Relaxed structures: amorphous Ge23As19Te58

A learned potential made each cell by melting and quenching, and set its density. DFT then relaxed only the atoms.

A cell of the glass (As16Ge19Te48), relaxed in r2SCAN-D3:
83
Lattice="14.0587 0 0 0 14.0587 0 0 0 14.0587" pbc="T T T"
Te 3.68 12.133 0.38
Te 4.479 0.716 0.463
As 4.717 4.122 0.491
Ge 13.427 8.919 0.574
Ge 12.052 0.297 0.72
Te 7.173 9.219 0.907
Te 9.014 5.698 1.075
Te 8.687 13.865 1.065
Te 0.698 13.93 1.235
Te 12.972 3.241 1.417
Te 11.814 11.566 1.437
Te 2.315 4.641 1.471
Te 4.572 9.159 1.791
Te 12.231 7.158 2.288
Te 1.085 9.748 2.678
Ge 5.526 0.601 2.826
Te 7.866 1.788 2.754
As 0.295 1.722 3.125
Ge 10.772 2.983 3.052
Ge 7.44 6.441 3.114
Te 4.827 6.626 3.07
Te 9.652 12.093 3.114
Ge 13.809 12.152 3.287
Te 8.432 8.891 3.359
As 5.701 12.357 3.662
Ge 13.172 8.716 4.135
As 3.285 12.366 4.145
Te 12.105 0.775 4.189
Te 4.186 2.08 4.489
Te 1.181 5.519 4.686
Te 11.358 4.93 4.83
Te 7.392 4.667 5.064
Te 11.819 10.667 5.177
As 6.783 13.483 5.566
As 3.08 0.119 5.779
Te 2.987 10.451 5.887
Te 0.138 7.573 6.239
As 6.069 8.138 6.383
Te 1.442 3.545 6.507
Te 8.312 11.634 6.57
Te 10.123 7.672 6.735
Ge 7.802 6.487 6.894
Te 8.919 1.867 6.963
Ge 10.959 3.55 7.002
Ge 13.17 2.387 7.139
As 4.995 13.73 7.253
Te 13.531 13.905 7.3
Te 4.058 6.97 7.526
Ge 6.662 10.068 7.826
Ge 4.539 11.36 7.796
Te 4.854 2.777 8.477
Te 11.817 10.84 8.796
Ge 7.455 2.783 8.943
Ge 10.035 8.921 9.051
Ge 4.961 5.27 9.33
Te 1.317 0.286 9.36
Te 7.636 5.493 9.431
Ge 7.118 13.488 9.471
As 13.329 2.966 9.611
Te 11.074 4.353 9.579
Te 0.996 4.912 9.835
As 3.17 11.412 9.846
As 7.748 9.455 9.95
Te 8.516 11.753 10.941
Te 11.098 7.416 10.959
Te 4.747 13.246 11.02
Te 7.942 1.446 11.096
As 1.163 8.721 11.141
Te 3.763 9.203 11.096
Ge 12.18 11.204 11.421
Ge 14.057 1.282 11.482
As 3.883 5.603 11.554
Te 11.758 13.821 11.983
As 3.811 3.257 12.34
Te 0.604 11.03 12.259
Ge 0.342 5.002 12.4
Te 11.876 4.729 12.785
Te 10.692 9.409 12.822
Te 6.043 11.631 12.922
Te 7.593 4.472 13.098
As 5.549 6.148 13.318
Te 1.39 7.254 13.415
As 1.558 3.131 13.464

A cell of the glass (As16Ge19Te48), relaxed in r2SCAN-D3:
83
Lattice="14.0587 0 0 0 14.0587 0 0 0 14.0587" pbc="T T T"
Te 13.217 1.244 0.072
Te 12.458 10.955 0.153
As 5.051 3.22 0.33
As 10.002 5.535 0.492
Ge 4.353 5.599 0.537
Ge 7.186 8.373 0.477
Te 12.417 6.8 0.551
Ge 7.765 11.638 1.096
Te 2.991 13.06 1.07
As 9.202 7.617 1.656
Te 2.083 1.59 1.752
Te 11.093 13.684 1.778
Te 5.877 10.035 2
As 9.374 1.619 2.253
As 0.743 12.22 2.398
Te 10.614 3.936 2.46
Te 4.561 6.459 3.012
Te 0.597 4.159 3.247
As 6.887 5.148 3.245
Te 9.23 12.026 3.158
Te 1.74 9.991 3.312
Te 6.352 1.546 3.601
Te 0.871 6.872 3.571
Te 12.143 7.125 4.024
Te 3.644 1.402 4.149
Te 8.462 7.048 4.089
Te 4.967 12.197 4.6
As 1.017 13.44 4.595
Te 12.291 1.755 4.782
As 7.034 3.562 5.14
Ge 2.488 11.616 5.27
Ge 13.624 3.811 5.601
As 5.576 9.815 5.617
Te 13.093 12.053 5.725
As 11.78 5.429 6
As 2.95 4.367 6.056
Te 9.264 0.312 6.307
Te 8.048 10.119 6.338
Ge 12.789 0.318 6.888
Te 5.274 3.615 7.11
Te 2.531 6.69 7.226
Ge 7.908 12.478 7.537
As 1.123 3.515 7.561
Te 8.375 6.402 7.628
Te 1.176 0.872 7.67
Te 2.118 10.726 7.712
Ge 4.711 10.52 7.833
Te 5.323 13.137 7.903
Te 12.789 6.633 8.053
As 10.821 0.617 8.416
Te 10.91 10.121 8.381
As 11.086 3.121 8.566
Te 8.505 3.645 8.597
Ge 10.444 7.57 8.741
Te 5.791 9.396 9.858
Te 2.454 6.383 10.019
Ge 8.436 1.109 10.087
Te 8.448 12.396 10.136
Te 4.425 4.428 10.321
Te 12.876 12.653 10.494
Ge 5.824 12.921 10.525
Te 5.991 1.437 11.019
As 10.844 3.612 11.01
Te 13.894 8.621 11.059
Ge 11.598 10.32 11.069
Te 2.212 1.318 11.324
Te 9.949 7.013 11.252
Te 13.353 4.176 11.489
As 2.656 11.063 11.493
Ge 12.428 6.609 11.992
Ge 5.141 10.949 11.952
Te 10.314 1.184 12.103
Ge 3.376 3.371 12.511
Ge 1.95 13.108 12.656
Te 5.71 7.06 12.855
Ge 13.58 13.001 12.993
Te 8.623 10.105 13.175
Te 7.327 3.954 13.376
Te 1.908 5.295 13.641
Ge 0.128 8.949 13.752
Te 2.617 9.877 13.845
Te 6.783 13.72 13.867
Ge 8.476 1.688 14.043

A cell of the glass (As14Ge18Te45), relaxed in r2SCAN-D3:
77
Lattice="13.7209 0 0 0 13.7209 0 0 0 13.7209" pbc="T T T"
Te 10.895 2.345 0.157
Te 11.239 9.628 0.413
Te 0.953 0.457 1.191
Te 1.368 10.124 1.446
Te 5.04 8.162 1.521
Te 9.656 5.015 1.989
Te 4.561 2.602 2.139
Te 8.469 11.6 2.075
Te 4.503 12.133 2.09
Te 1.663 5.907 2.243
As 7.043 1.797 2.275
Ge 3.089 0.485 2.721
As 5.881 6.057 2.838
Te 9.716 7.658 2.838
As 0.366 8.097 2.812
Te 13.631 2.55 2.852
Ge 6.681 13.171 3.061
Te 12.514 11.528 3.687
Ge 11.365 1.167 3.776
Ge 7.527 7.381 4.163
As 7.343 3.151 4.325
Te 10.075 3.584 4.37
Te 6.326 9.663 4.627
As 1.646 8.741 4.838
Te 4.251 5.908 4.892
Te 10.095 11.88 5.069
Te 2.405 0.203 5.177
Ge 0.896 2.367 5.417
Ge 13.402 10.021 5.623
Te 6.769 12.884 5.691
Te 1.112 6.403 5.938
Te 6.503 1.851 6.358
Te 8.101 6.167 6.41
Te 12.038 1.569 6.469
Te 11.398 8.661 6.608
As 5.618 6.421 7.134
Ge 5.859 8.884 7.05
Ge 11.419 12.789 7.204
Te 0.242 11.923 7.403
As 12.783 6.693 7.556
Te 3.57 9.924 7.711
As 7.89 9.583 8.254
Ge 2.713 6.686 8.49
Te 2.883 3.942 8.791
Te 3.88 0.232 8.955
Te 10.68 4.854 9.37
Te 7.231 11.788 9.415
Te 6.926 3.911 9.475
Ge 4.654 11.515 9.485
Te 10.286 1.92 9.607
Te 10.501 12.618 9.624
Te 0.426 7.405 9.831
As 1.256 11.005 9.862
As 7.951 7.812 10.001
Te 13.487 1.227 10.309
Te 10.543 8.43 10.276
Ge 1.833 13.395 10.446
Ge 1.047 3.484 10.647
Ge 12.898 5.16 10.724
Te 4.549 7.412 10.738
Ge 4.714 4.592 10.964
As 8.384 4.725 11.477
Te 12.957 11.07 11.567
Te 3.656 10.601 11.812
Ge 9.114 2.379 11.959
As 7.717 8.955 12.195
Te 7.274 0.643 12.526
As 9.899 7.785 12.748
Te 3.045 13.184 12.784
Te 2.342 3.66 12.903
Ge 6.05 7.304 13
Ge 8.855 12.251 13.115
Te 12.577 5.627 13.198
As 13.639 9.124 13.157
Ge 1.53 6.282 13.281
Te 6.474 4.749 13.412
Te 11.26 13.362 13.616

A cell of the glass (As16Ge19Te48), relaxed in r2SCAN-D3:
83
Lattice="14.0587 0 0 0 14.0587 0 0 0 14.0587" pbc="T T T"
Te 11.872 11.787 0.022
Te 0.105 0.832 0.083
Ge 13.285 3.365 0.437
Ge 3.5 12.626 0.442
Te 2.847 1.119 0.481
Ge 7.108 7.477 0.514
Te 4.528 7.823 0.918
As 4.013 5.325 1.498
Te 10.918 3.037 1.574
Te 0.808 9.42 1.552
Te 8.402 13.45 1.661
Te 0.819 4.592 2.139
Ge 8.79 10.854 2.053
As 11.24 10.831 2.441
Te 4.673 11.5 2.466
Te 11.118 13.498 2.562
Te 11.485 7.244 2.675
Te 7.986 6.419 2.769
Ge 5.886 4.852 3.094
Te 6.314 2.245 3.416
Ge 11.475 4.675 3.502
Ge 6.526 13.021 3.801
As 13.545 1.773 3.987
Te 7.327 10.378 4.168
As 13.695 4.195 4.4
Te 0.205 12.106 4.483
Te 2.016 1.309 4.569
Te 4.148 7.924 4.618
Te 4.29 5.213 5.134
Te 13.757 7.896 5.068
Te 9.533 4.575 5.194
Te 10.358 10.462 5.552
Te 9.081 0.217 5.708
Ge 13.033 10.27 5.916
Ge 6.942 1.788 6.006
As 12.798 0.927 6.253
As 0.91 13.804 6.4
Te 7.536 7.639 6.649
Te 4.94 0.362 6.884
Ge 3.04 8.448 6.892
Te 3.405 11.042 6.871
As 13.142 3.057 7.435
Te 1.708 3.456 7.409
As 10.071 7.532 7.388
As 9.569 12.232 7.405
Ge 0.76 7.457 7.506
Ge 10.069 3.469 7.614
Te 7.074 11.197 7.728
Te 7.316 3.646 7.751
Te 13.806 9.862 8.49
Ge 4.414 7.847 8.846
Ge 6.264 13.481 8.97
Ge 2.12 10.949 9.122
Te 10.231 5.661 9.221
As 6.867 7.513 9.158
Te 10.087 9.347 9.402
As 1.379 5.07 9.487
Te 4.029 5.255 9.478
Te 12.897 13.449 9.467
Ge 13.005 2.01 9.687
As 8.182 0.741 9.854
As 7.598 9.75 9.979
Te 1.567 13.248 10.251
Te 4.356 1.812 10.589
As 4.48 13.254 10.68
As 6.861 2.636 10.759
Te 3.324 9.282 10.779
Te 10.89 2.795 11.066
Te 0.936 3.018 11.221
Te 12.674 9.985 12.001
Ge 4.636 6.544 12.17
Te 7.43 6.485 12.182
As 8.356 13.826 12.202
Ge 13.129 4.779 12.366
Te 10.899 0.407 12.529
Te 1.262 6.401 12.804
Te 5.53 12.239 12.84
Te 7.282 1.902 13.3
Te 4.368 4.107 13.258
Ge 13.643 8.173 13.629
Te 1.48 11.244 13.562
Te 8.179 9.733 13.887
Te 11.329 6.936 14.023

A cell of the glass (As16Ge19Te48), relaxed in r2SCAN-D3:
83
Lattice="14.0587 0 0 0 14.0587 0 0 0 14.0587" pbc="T T T"
Te 9.274 0.247 0.058
Te 2.124 11.602 0.227
Te 5.187 7.397 0.309
Te 3.399 1.504 0.562
Te 10.262 4.344 0.709
Ge 11.345 12.75 0.714
Te 6.821 13.036 0.788
Te 10.587 10.273 0.897
Ge 5.603 4.9 1.072
Te 13.955 6.023 1.505
Ge 8.351 2.488 1.937
As 3.559 3.759 1.963
Te 6.981 8.433 2.179
Te 12.966 13.62 2.557
Ge 11.999 3.91 2.773
Te 5.588 10.575 3.113
Te 7.141 4.8 3.237
Te 6.441 0.635 3.373
Ge 5.259 2.927 3.645
Te 1.464 10.196 3.639
Ge 13.442 7.443 3.899
Te 9.125 12.181 3.954
Te 9.998 2.305 4.234
Te 1.074 3.398 4.239
Ge 11.002 13.97 4.202
Te 11.085 6.05 4.255
Te 3.849 6.759 4.301
Te 2.79 13.908 4.415
Ge 3.742 9.365 4.579
Ge 1.373 5.963 4.927
Te 12.566 9.781 5.241
Ge 0.863 12.189 5.379
Ge 2.521 1.946 5.913
Te 4.742 3.275 6.209
As 12.563 2.963 6.643
As 9.366 11.998 6.562
Te 11.986 13.501 6.628
Ge 11.238 5.033 6.704
Te 7.071 7.915 6.837
Te 10.325 9.586 6.916
Ge 4.17 10.083 6.943
Te 6.175 0.114 7.05
Te 6.606 11.39 7.194
Te 8.793 4.216 7.251
Te 1.74 5.674 7.55
As 10.753 1.557 7.669
Ge 0.252 8.165 7.729
Te 2.055 11.336 7.687
As 4.706 7.847 7.945
Te 1.542 1.428 8.305
Ge 0.166 3.68 8.322
Te 12.01 6.784 8.447
Ge 7.949 6.172 8.712
As 7.344 1.111 9.225
Te 12.903 10.946 9.415
Te 5.732 5.367 9.782
As 11.241 0.745 9.947
Te 9.055 13.29 9.931
Te 1.55 8.218 10.247
As 7.501 9.1 10.243
As 5.287 7.987 10.363
Te 5.805 11.198 10.461
As 13.461 4.19 10.623
Te 11.125 9.047 10.755
Te 5.33 0.435 10.876
As 0.989 10.817 10.898
Te 9.216 6.594 10.981
Te 10.365 2.918 11.099
As 2.995 3.735 11.196
As 0.849 2.406 11.538
Ge 0.51 6.249 11.682
Te 2.588 13.333 12.202
Ge 4.672 2.391 12.512
As 9.783 10.596 12.478
As 7.937 8.924 12.668
Te 12.809 13.03 12.666
Te 2.679 5.521 13.029
Te 5.92 10.734 13.225
As 13.969 10.72 13.179
Te 6.866 3.606 13.261
Te 12.797 7.256 13.349
Ge 11.369 2.23 13.5
Te 14.047 2.848 13.956

A cell of the glass (As16Ge19Te48), relaxed in r2SCAN-D3:
83
Lattice="14.0587 0 0 0 14.0587 0 0 0 14.0587" pbc="T T T"
Te 2.272 4.231 0.325
Te 9.165 6.071 0.417
Te 9.603 11.102 0.554
Ge 4.062 9.146 0.665
As 11.247 7.591 0.828
Te 5.401 13.012 1.008
Te 13.951 3.041 1.073
As 4.85 3.326 1.309
Te 1.742 8.196 1.679
Te 7.768 2.863 1.812
Te 6.252 9.067 1.916
As 9.787 9.108 2.103
Te 11.524 13.948 2.06
Ge 2.371 5.752 2.485
As 12.444 6.924 2.895
Te 4.959 5.422 3.047
Te 7.171 0.473 3.183
As 11.24 3.517 3.384
Te 3.683 1.582 3.46
Ge 13.708 3.378 3.658
Te 12.332 9.433 3.658
Ge 13.63 13.304 3.722
Ge 9.724 0.085 3.873
Te 2.226 11.536 3.853
Ge 0.937 9.275 4.159
As 0.728 5.534 4.37
Te 8.448 6.366 4.388
Ge 10.983 5.686 4.512
Te 6.173 11.868 4.705
As 4.736 3.318 4.901
Te 4.689 8.089 4.939
Te 0.684 1.474 5.037
Te 10.14 2.217 5.348
Ge 9.969 12.478 5.701
Te 8.79 10.133 5.811
Ge 3.873 10.625 5.803
Te 12.526 12.415 6.066
Te 2.274 4.588 6.276
Te 7.483 5.152 6.641
Ge 3.169 7.047 6.785
Te 1.2 8.781 6.924
Te 12.017 5.857 6.974
Ge 6.467 13.076 7.032
Te 4.688 0.963 7.21
Te 10.76 9.028 7.457
Te 8.862 13.969 7.596
Ge 6.695 7.522 7.733
Te 12.972 3.396 7.829
Te 2.395 12.548 8.535
Te 5.922 11.143 8.71
Te 4.467 6.627 8.976
Te 2.5 9.985 9.598
As 13.978 12.463 9.553
Ge 5.043 1.864 9.689
Te 10.977 2.817 9.692
Te 7.375 3.061 9.683
Ge 9.31 9.232 9.656
Te 0.3 6.902 9.813
As 13.168 9.272 9.912
Ge 8.251 11.519 10.089
Te 2.875 3.156 10.154
Te 7.957 7.014 10.237
As 14.003 0.746 10.347
As 11.098 5.097 11.006
As 5.687 0.059 11.272
As 7.98 1.143 11.329
As 0.577 10.797 11.339
Te 11.189 8.76 11.542
Ge 4.623 10.47 11.495
Te 10.932 12.792 11.453
Te 1.972 1.071 11.938
Te 13.536 5.42 11.957
As 12.548 0.619 12.345
Te 4.039 7.903 12.402
Te 7.212 10.57 12.451
Ge 6.926 7.756 12.769
Te 5.842 4.55 13.007
Ge 11.938 10.983 13.147
Te 10.275 3.876 13.165
Ge 7.052 2.276 13.351
As 4.906 1.004 13.483
Te 3.299 11.515 13.74
Te 0.126 13.242 13.784
